Relaxed surfaces of TiGe2O4 (P42/mbc)

Miller indices refer to the conventional cell with roughly a = 8.2 Å, c = 5.8 Å. A slab's termination, or an adsorbate's site, needn't be the most stable one. Unless it was free, the lattice is the bulk crystal's, which may come from another functional.

A (100) slab (16 Ge, 32 O and 8 Ti atoms), relaxed in r2SCAN:
56
Lattice="5.7716 0 0 0 8.1794 0 0 0 32.3617" pbc="T T F"
Ge 2.886 0.773 7.565
O 1.429 1.367 8.634
O 4.342 1.367 8.634
O 2.886 7.487 8.951
Ge 0 2.505 9.133
O 0 7.176 9.36
Ti 1.441 8.086 10.04
Ti 4.331 8.086 10.04
O 0 1.19 10.782
O 2.886 0.867 11.089
Ge 0 5.512 11.343
Ge 2.886 2.765 11.404
O 1.454 6.803 11.506
O 4.317 6.803 11.506
O 1.444 2.746 12.707
O 4.328 2.746 12.707
Ge 0 1.468 12.79
Ge 2.886 6.959 12.808
O 2.886 5.008 13.168
O 0 5.127 13.287
Ti 1.446 4.131 14.136
Ti 4.326 4.131 14.136
O 0 3.114 14.986
O 2.886 3.255 15.129
Ge 0 6.82 15.435
Ge 2.886 1.317 15.524
O 1.439 5.523 15.549
O 4.332 5.523 15.549
O 1.439 1.433 16.813
O 4.332 1.433 16.813
Ge 2.886 5.407 16.838
Ge 0 2.73 16.927
O 2.886 7.345 17.233
O 0 7.204 17.375
Ti 1.446 0.041 18.226
Ti 4.326 0.041 18.226
O 0 1.037 19.075
O 2.886 0.919 19.193
Ge 2.886 2.87 19.554
Ge 0 5.558 19.572
O 1.444 6.836 19.655
O 4.328 6.836 19.655
O 1.454 2.714 20.856
O 4.317 2.714 20.856
Ge 0 1.422 21.019
Ge 2.886 6.855 20.958
O 2.886 4.956 21.272
O 0 5.279 21.58
Ti 1.441 3.996 22.321
Ti 4.331 3.996 22.321
O 0 3.087 23.001
Ge 0 6.594 23.228
O 2.886 3.397 23.41
O 1.429 5.456 23.728
O 4.342 5.456 23.728
Ge 2.886 4.863 24.797

A (221) slab (32 Ge, 64 O and 16 Ti atoms), relaxed in r2SCAN:
112
Lattice="11.5674 0 0 5.7837 12.9111 0 0 0 27.4883" pbc="T T F"
Ge 9.555 12.028 7.89
O 8.378 10.602 7.975
O 15.803 10.211 8.273
Ge 16.279 12.129 8.335
Ge 4.762 8.408 8.447
O 14.399 12.163 8.658
O 2.718 0.596 8.836
Ge 1.656 2.147 9.067
O 6.304 8.876 9.317
O 12.353 10.288 9.263
Ti 14.128 10.291 9.347
Ti 7.66 10.006 9.515
O 14.705 8.526 9.846
O 9.948 11.685 9.817
O 8.347 1.898 9.934
O 2.81 3.338 10.072
O 10.464 0.078 10.197
Ti 8.504 0.127 10.34
Ge 5.724 1.69 10.262
Ge 4.018 4.802 10.326
O 7.152 11.525 10.332
O 12.329 12.889 10.512
Ti 8.596 12.7 10.619
Ge 11.548 11.115 10.772
O 1.473 1.355 10.977
O 8.646 9.29 11.025
O 14.314 11.031 11.04
Ge 9.481 7.673 11.067
Ge 13.546 7.678 11.103
O 4.095 1.189 11.327
O 8.788 4.491 11.285
O 2.903 5.989 11.322
Ti 8.59 2.658 11.572
Ge 11.434 4.287 11.55
O 10.588 2.548 11.715
Ge 11.239 0.711 11.82
O 6.586 2.609 11.754
Ti 2.806 2.451 11.888
O 8.732 0.722 12.228
O 4.156 3.922 12.2
Ge 15.464 10.264 12.408
O 8.696 11.953 12.447
O 13.092 3.812 12.582
O 8.644 7.069 12.565
O 14.408 8.619 12.628
Ge 7.677 10.351 12.686
Ge 5.867 6.959 12.827
Ti 8.629 5.121 12.969
O 6.655 5.214 13.026
Ti 2.793 5.13 13.149
O 10.645 5.124 13.11
Ge 5.856 3.448 13.287
O 2.804 1.657 13.639
O 8.463 3.283 13.553
Ge 13.461 12.877 13.645
O 13.143 6.458 13.696
O 4.208 6.41 13.792
O 14.547 11.211 13.849
Ge 9.674 12.902 13.843
O 8.888 9.585 13.935
Ge 11.495 9.419 14.201
Ti 14.558 7.738 14.339
O 6.706 7.744 14.378
Ti 8.722 7.746 14.519
O 10.696 7.653 14.462
Ge 11.484 5.908 14.662
Ge 9.674 2.517 14.803
O 2.943 4.249 14.86
O 8.707 5.799 14.923
O 4.259 9.056 14.907
O 8.655 0.915 15.041
Ge 1.887 2.604 15.081
O 13.195 8.946 15.288
O 8.619 12.146 15.26
Ti 14.545 10.417 15.6
O 10.765 10.258 15.735
Ge 6.112 12.156 15.669
O 6.763 10.32 15.773
Ge 5.917 8.581 15.938
Ti 8.761 10.21 15.916
O 14.448 6.879 16.167
O 8.563 8.377 16.204
O 13.256 11.679 16.161
O 3.037 1.837 16.448
Ge 3.805 5.189 16.386
Ge 7.87 5.194 16.421
O 8.705 3.578 16.463
O 15.878 11.513 16.512
Ge 5.804 1.752 16.717
Ti 8.755 0.168 16.869
O 10.806 12.89 16.977
Ti 8.847 12.741 17.148
O 10.199 1.342 17.157
Ge 13.333 8.066 17.162
Ge 11.627 11.178 17.226
O 6.887 12.789 17.291
O 14.541 9.529 17.416
O 2.646 4.342 17.643
O 9.004 10.97 17.554
O 7.403 1.183 17.671
Ti 9.691 2.861 17.974
Ti 3.223 2.577 18.141
O 4.998 2.58 18.225
O 11.047 3.992 18.171
Ge 15.695 10.721 18.421
O 14.633 12.272 18.652
O 2.953 0.704 18.83
Ge 12.589 4.46 19.041
Ge 1.072 0.739 19.154
O 1.548 2.657 19.216
O 8.973 2.266 19.514
Ge 7.796 0.839 19.598

A (111) slab (24 Ge, 48 O and 12 Ti atoms), relaxed in r2SCAN:
84
Lattice="10.0107 0 0 3.3276 9.4414 0 0 0 27.7179" pbc="T T F"
O 11.494 4.692 7.435
Ge 5.618 3.543 7.598
O 4.314 4.732 7.9
Ge 9.773 4.843 8.109
O 4.839 2.047 8.331
Ti 2.711 5.02 8.701
Ge 3.051 1.312 8.771
O 7.477 1.713 8.822
O 10.262 8.357 8.781
Ti 6.132 0.512 8.893
O 7.531 9.124 8.859
O 9.781 3.345 9.402
Ge 4.563 7.699 9.547
O 10.787 5.707 9.65
Ge 9.055 1.565 9.775
O 2.532 3.694 9.892
O 3.512 6.336 10.104
Ge 10.511 7.479 10.432
O 5.853 0.433 10.749
O 3.015 0.942 10.693
O 8.569 7.149 10.726
Ti 7.518 8.782 10.668
Ti 10.903 4.084 10.798
O 5.869 7.632 10.849
Ge 7.704 5.464 11.107
O 8.14 2.056 11.461
O 10.785 2.444 11.787
Ge 3.832 5.139 11.762
Ge 6.23 2.04 11.867
O 9.303 4.632 11.877
O 1.989 5.003 12.213
Ge 2.393 1.519 12.424
O 7.389 8.838 12.704
Ti 9.208 2.943 12.829
O 6.956 6.026 12.791
Ti 5.872 7.715 12.859
O 4.736 9.324 12.852
O 4.169 6.656 12.958
Ge 12.844 9.006 13.195
O 6.365 0.983 13.468
O 7.541 3.406 13.741
Ge 11.057 5.526 13.851
Ge 8.993 8.666 13.867
O 9.181 1.345 13.977
O 10.357 3.767 14.25
Ge 7.205 5.186 14.523
O 5.87 7.536 14.759
Ti 7.514 1.807 14.888
O 5.303 4.868 14.866
Ti 4.167 6.477 14.859
O 3.082 8.166 14.927
O 2.65 5.353 15.014
Ge 4.318 3.231 15.294
O 8.05 9.188 15.505
O 7.418 0.118 15.841
O 5.937 2.307 15.931
Ge 10.492 2.711 15.851
Ge 6.206 9.053 15.956
O 8.581 2.694 16.257
Ge 12.345 8.728 16.611
Ti 5.819 0.667 16.92
O 4.17 6.56 16.869
O 3.697 3.808 17.025
O 10.869 4.318 16.969
O 11.48 7.042 16.992
Ti 2.52 5.41 17.05
Ge 9.538 6.713 17.286
O 6.526 7.856 17.614
O 4.18 1.056 17.826
Ge 7.667 3.186 17.943
O 9.263 8.485 18.068
Ge 5.476 6.493 18.171
O 6.941 1.405 18.316
Ti 10.59 4.239 18.825
O 9.244 3.037 18.896
Ge 3.66 3.438 18.947
O 2.507 5.067 18.859
O 9.787 5.835 18.937
Ti 7.327 9.172 19.017
O 1.872 2.703 19.387
Ge 10.277 9.348 19.609
O 2.397 0.018 19.818
Ge 1.093 1.208 20.12
O 5.227 0.058 20.283

A (110) slab (16 Ge, 32 O and 8 Ti atoms), relaxed in r2SCAN with the first 16 atoms held:
56
Lattice="5.7716 0 0 0 11.5674 0 0 0 26.112" pbc="T T F"
Ge 0 0.078 11.163
Ge 2.886 5.706 11.163
O 0 2.798 11.48
O 2.886 2.986 11.48
O 1.443 8.676 12.149
O 4.329 8.676 12.149
Ge 0 7.676 12.978
Ge 2.886 9.675 12.978
Ge 2.886 1.893 13.134
Ge 0 3.891 13.134
O 1.443 2.892 13.963
O 4.329 2.892 13.963
O 2.886 8.582 14.632
O 0 8.769 14.632
Ge 2.886 5.861 14.949
Ge 0 11.49 14.949
Ge 2.886 7.511 7.768
Ge 0 9.84 7.768
O 1.443 8.676 8.171
O 4.329 8.676 8.171
O 2.886 2.541 8.935
O 0 3.242 8.935
Ge 2.886 0.402 9.066
Ge 0 5.382 9.066
O 2.886 7.334 9.86
O 0 10.017 9.86
Ti 1.443 2.892 10.112
Ti 4.329 2.892 10.112
O 1.39 0.896 10.161
O 4.382 0.896 10.161
O 1.496 4.888 10.161
O 4.276 4.888 10.161
Ti 1.443 8.676 10.212
Ti 4.329 8.676 10.212
O 0 7.439 10.299
O 2.886 9.912 10.299
O 2.886 1.655 15.813
O 0 4.129 15.813
Ti 1.443 2.892 15.9
Ti 4.329 2.892 15.9
O 1.496 6.679 15.951
O 4.276 6.679 15.951
Ti 1.443 8.676 16
Ti 4.329 8.676 16
O 1.39 10.672 15.951
O 4.382 10.672 15.951
O 0 1.55 16.252
O 2.886 4.234 16.252
Ge 0 6.185 17.046
Ge 2.886 11.166 17.046
O 0 8.325 17.177
O 2.886 9.026 17.177
O 1.443 2.892 17.941
O 4.329 2.892 17.941
Ge 0 1.728 18.344
Ge 2.886 4.056 18.344

A (102) slab (32 Ge, 64 O and 16 Ti atoms), relaxed in r2SCAN:
112
Lattice="8.1794 0 0 0 17.3471 0 0 0 25.1589" pbc="T T F"
Ge 1.322 2.223 6.64
O 0.615 3.833 7.017
O 6.802 6.476 7.234
O 2.999 10.178 7.43
O 6.803 15.275 7.401
O 2.753 2.194 7.739
Ti 7.987 5.261 7.837
Ge 1.758 8.909 7.905
O 1.203 12.841 8.106
Ti 8.178 14.243 8.079
O 5.541 9.028 8.159
Ge 6.651 16.945 8.239
Ge 5.504 7.064 8.429
Ge 7.014 10.233 8.426
O 4.667 17.182 8.508
O 5.632 11.479 8.707
O 5.327 2.669 8.839
O 0.98 6.241 8.809
Ti 4.101 10.188 8.848
Ti 3.906 1.595 9.003
O 0.845 15.49 9.008
O 7.179 4.753 9.419
O 2.699 8.858 9.507
Ge 3.52 16.032 9.537
Ge 5.394 13.212 9.596
O 7.297 13.623 9.612
Ge 1.281 12.069 9.794
Ge 2.898 4.59 9.945
O 2.648 0.265 9.966
O 6.71 7.382 9.979
O 3.262 11.588 9.984
Ge 6.706 2.909 10.069
O 6.839 16.377 10.177
O 3.095 2.804 10.47
Ti 0.041 6.161 10.461
Ti 0.067 15.074 10.691
Ge 6.707 9.089 10.783
O 4.899 9.642 10.777
O 1.412 13.646 11.007
O 5.137 1.11 11.052
O 1.488 4.888 11.09
Ge 1.365 0.777 11.255
Ge 2.788 8.106 11.294
O 0.874 7.627 11.363
O 5.434 12.479 11.364
O 5.555 3.658 11.498
Ge 5.528 16.665 11.496
Ti 4.033 11.108 11.67
O 0.992 16.277 11.812
Ti 4.201 2.359 11.989
O 7.345 5.744 12.139
Ge 5.456 5.427 12.245
O 2.571 9.825 12.185
O 7.171 14.629 12.275
Ge 2.671 14.17 12.377
O 6.835 8.589 12.532
O 2.745 1.028 12.627
Ge 6.76 12.795 12.782
Ge 1.367 4.19 12.914
O 3.081 12.336 12.884
O 3.256 3.873 13.02
O 6.66 17.14 12.974
Ti 0.112 7.259 13.17
O 5.081 10.688 13.347
Ti 8.123 15.856 13.489
O 1.466 5.959 13.661
Ge 1.438 10.3 13.662
O 4.963 1.991 13.796
O 1.344 14.485 13.795
Ge 6.878 1.512 13.865
Ge 5.455 8.84 13.904
O 5.577 4.73 14.068
O 1.047 8.507 14.107
O 5.502 13.319 14.152
Ge 2.617 0.529 14.376
O 0.809 17.323 14.382
Ti 4.156 11.891 14.468
Ti 4.13 3.457 14.698
O 7.185 6.813 14.689
O 2.749 10.588 14.982
Ge 2.616 6.709 15.09
O 2.62 2.236 15.179
Ge 6.988 5.028 15.214
O 6.738 9.352 15.192
O 7.352 15.377 15.175
Ge 5.371 14.896 15.365
O 3.207 13.342 15.547
Ge 7.609 10.933 15.622
Ge 1.304 13.753 15.563
O 6.788 0.76 15.652
O 3.09 4.864 15.74
Ti 7.995 8.023 16.156
O 4.935 11.474 16.151
O 5.07 3.377 16.35
O 1.237 6.948 16.32
Ti 0.012 16.777 16.311
O 1.542 15.486 16.452
Ge 1.414 2.554 16.73
O 0.578 9.783 16.651
Ge 2.924 16.732 16.733
Ge 2.561 10.02 16.92
O 1.451 0.59 17
Ti 4.088 12.722 17.08
O 5.293 14.123 17.053
Ge 5.848 0.709 17.254
Ti 3.897 4.357 17.322
O 6.842 7.424 17.42
O 7.089 16.787 17.729
O 2.713 11.689 17.758
O 2.712 3.141 17.925
O 4.705 5.785 18.142
Ge 5.412 7.395 18.519

A (211) slab (32 Ge, 64 O and 16 Ti atoms), relaxed in r2SCAN:
112
Lattice="10.0107 0 0 3.3555 12.4842 0 0 0 29.0126" pbc="T T F"
O 4.954 2.366 7.444
Ge 4.6 4.139 7.739
O 9.08 12.426 8.525
O 8.702 9.57 8.583
O 5.93 8.943 8.917
Ti 5.642 1.654 8.956
O 3.152 4.005 9.094
Ti 7.707 8.25 9.212
O 5.713 3.76 9.411
O 6.466 6.579 9.474
Ge 4.707 7.362 9.477
O 8.942 6.78 9.652
Ge 8.957 11.037 9.734
Ge 2.67 0.551 9.822
Ge 1.414 3.925 9.832
O 7.035 11.393 10.067
Ge 8.289 0.154 10.222
O 4.264 1.669 10.213
Ge 7.64 5.5 10.356
Ge 10.66 7.395 10.373
O 4.373 11.055 10.366
O 7.065 1.483 10.538
Ti 5.814 9.941 10.516
Ti 4.358 3.675 10.626
O 11.412 5.65 10.655
O 7.588 8.884 10.939
O 4.741 8.353 11.112
O 4.222 5.428 11.275
O 2.44 3.483 11.548
O 1.97 0.684 11.632
O 9.139 0.133 11.898
O 9.833 7.535 12.144
Ti 4.207 11.573 12.121
Ti 2.641 5.41 12.218
Ge 6.118 1.469 12.338
O 5.368 3.214 12.258
Ge 7.941 7.712 12.436
O 5.742 10.464 12.478
O 2.461 7.273 12.574
O 3.075 10.063 12.736
Ge 2.215 2.042 12.943
Ge 4.075 8.404 12.907
Ge 11.189 10.426 12.945
Ge 9.448 4.141 13.001
O 10.33 2.437 13.192
O 7.639 2.054 13.441
O 11.018 5.239 13.437
Ge 5.567 4.747 13.483
Ge 7.33 10.99 13.459
Ti 9.205 0.904 13.717
Ti 10.906 7.126 13.742
O 8.009 9.139 13.661
O 3.667 4.963 13.837
O 4.177 12.395 13.965
O 10.851 9.033 14.285
O 11.4 11.834 14.255
O 9.226 6.984 14.728
O 8.677 4.183 14.758
O 5.89 3.622 15.048
O 6.4 11.054 15.176
Ti 7.517 2.628 15.296
Ti 9.172 8.891 15.271
O 2.058 6.878 15.352
Ge 4.5 11.27 15.53
O 9.083 1.479 15.572
Ge 2.737 5.027 15.554
O 9.059 10.778 15.575
O 6.392 1.095 15.821
Ge 10.629 11.876 16.012
Ge 4.496 1.491 16.07
Ge 8.888 5.591 16.068
Ge 5.992 7.613 16.105
O 6.992 5.954 16.276
O 7.605 8.744 16.438
O 4.325 5.553 16.535
Ge 12.136 8.305 16.577
Ge 0.593 2.064 16.675
O 1.343 0.319 16.754
Ti 7.425 10.607 16.795
Ti 5.86 4.444 16.892
O 10.244 8.482 16.868
O 7.583 3.4 17.115
O 4.741 2.849 17.381
O 4.271 0.049 17.464
O 5.845 10.589 17.737
O 5.325 7.664 17.9
O 2.478 7.133 18.074
O 8.666 10.367 18.358
Ti 5.708 12.342 18.386
O 9.657 2.049 18.475
Ti 4.252 6.076 18.496
O 5.693 4.962 18.647
Ge 9.417 8.622 18.64
Ge 12.437 10.517 18.657
O 2.447 1.864 18.8
Ge 8.433 3.379 18.791
O 3.031 4.624 18.946
Ge 4.041 2.982 19.191
Ge 8.652 12.092 19.18
Ge 11.12 4.98 19.279
O 11.135 9.237 19.36
Ge 5.359 8.655 19.536
O 3.601 9.438 19.539
O 4.354 12.257 19.602
Ti 2.36 7.767 19.8
O 6.914 12.012 19.918
Ti 1.069 1.879 20.057
O 4.137 7.074 20.096
O 11.375 6.447 20.43
O 0.986 3.591 20.488
Ge 5.466 11.877 21.274
O 1.757 1.167 21.568
